Relaxed point defects in KV6Si8O24 (C2/m)

Each is one defect in a periodic cell, named by the atoms that it adds and removes. Nearby atoms may have rearranged, and its site needn't be the most stable one. Unless it was free, the lattice is the bulk crystal's, which may come from another functional.

One O vacancy (K3O71Si24V18, net moment 11 μB), relaxed in r2SCAN:
116
Lattice="0 9.0438 0 -7.8662 -13.5657 -0.0003 -17.645 -27.1313 19.4998" pbc="T T T"
K -7.869 -9.16 0.145
K -5.323 -4.502 0.095
K -2.539 0.037 0.106
O -9.195 -6.778 1.592
O -6.568 -6.829 1.592
O -3.962 -2.308 1.595
O -5.222 -0.022 1.615
O -3.934 2.263 1.607
O -2.587 4.494 1.632
O -9.164 -11.381 1.743
O -7.83 -4.526 1.655
O -6.611 -2.272 1.717
Si -5.242 -7.547 2.222
Si -7.867 -6.045 2.218
Si -2.63 -3.025 2.219
Si -5.265 -1.539 2.236
Si -2.609 2.978 2.263
Si -7.861 -12.121 2.551
O -10.496 -16.535 3.821
O -10.485 -13.53 3.806
O -7.859 -9.037 3.784
O -5.237 -7.498 3.825
O -7.87 -6.078 3.823
O -5.19 -4.504 3.823
O -5.217 -1.522 3.838
O -10.536 -10.553 3.867
V -8.661 -13.412 4.839
V -6.218 -3.148 4.867
V -11.396 -18.063 4.98
V -11.326 -14.87 4.962
V -11.333 -12.223 4.987
V -8.68 -10.402 4.972
V -6.152 -9.037 4.96
V -8.699 -7.705 4.954
V -6.1 -5.825 4.967
O -12.257 -16.521 6.03
O -9.533 -15.031 6.009
O -12.224 -13.555 6.012
O -9.658 -9.039 5.973
O -7.014 -4.492 6.002
O -12.208 -19.631 6.079
O -9.574 -11.993 6.072
O -6.958 -10.596 6.082
O -6.949 -7.46 6.068
Si -14.816 -24.113 7.733
Si -14.816 -21.065 7.718
Si -12.196 -19.585 7.73
Si -12.208 -16.545 7.685
Si -9.56 -15.043 7.663
Si -9.569 -12.026 7.726
O -14.931 -22.587 8.217
O -12.301 -18.059 8.214
O -10.825 -15.894 8.171
O -9.685 -13.544 8.223
O -8.216 -6.663 8.241
O -13.456 -20.419 8.277
O -13.446 -15.706 8.271
O -8.209 -11.378 8.281
O -10.829 -11.189 8.267
O -17.301 -24.986 11.208
O -14.679 -20.465 11.207
O -17.3 -20.259 11.207
O -12.055 -15.942 11.206
O -14.678 -15.736 11.207
O -12.057 -11.214 11.208
O -15.81 -18.1 11.263
O -13.188 -13.578 11.263
O -10.567 -9.057 11.264
Si -15.933 -19.623 11.755
Si -15.932 -16.578 11.756
Si -13.309 -15.101 11.755
Si -13.311 -12.056 11.756
Si -10.688 -10.579 11.757
Si -10.688 -7.534 11.756
O -18.549 -24.192 13.408
O -18.549 -21.052 13.408
O -15.927 -19.67 13.407
O -15.926 -16.53 13.408
O -13.304 -15.149 13.407
O -13.304 -12.008 13.408
O -18.522 -27.144 13.48
O -15.899 -22.622 13.479
O -13.278 -18.1 13.48
V -19.427 -28.469 14.517
V -19.427 -25.819 14.517
V -16.804 -23.947 14.516
V -19.36 -22.622 14.528
V -16.804 -21.297 14.516
V -14.183 -19.425 14.517
V -16.737 -18.1 14.528
V -14.182 -16.776 14.518
V -14.115 -13.579 14.528
O -20.27 -30.121 15.678
O -20.259 -27.144 15.696
O -17.648 -25.597 15.678
O -20.269 -24.168 15.677
O -17.638 -22.622 15.693
O -15.025 -21.077 15.677
O -17.648 -19.646 15.675
O -15.015 -18.1 15.696
O -15.026 -15.124 15.677
Si -22.888 -34.672 17.281
Si -20.265 -30.15 17.282
Si -22.886 -28.659 17.28
Si -17.643 -25.627 17.281
Si -20.267 -24.137 17.281
Si -17.643 -19.619 17.279
O -22.922 -36.188 17.886
O -21.56 -33.957 17.909
O -20.296 -31.666 17.887
O -21.563 -29.379 17.909
O -18.94 -29.43 17.909
O -17.674 -27.144 17.884
O -18.941 -24.856 17.913
O -16.317 -24.909 17.912
O -16.315 -20.33 17.908
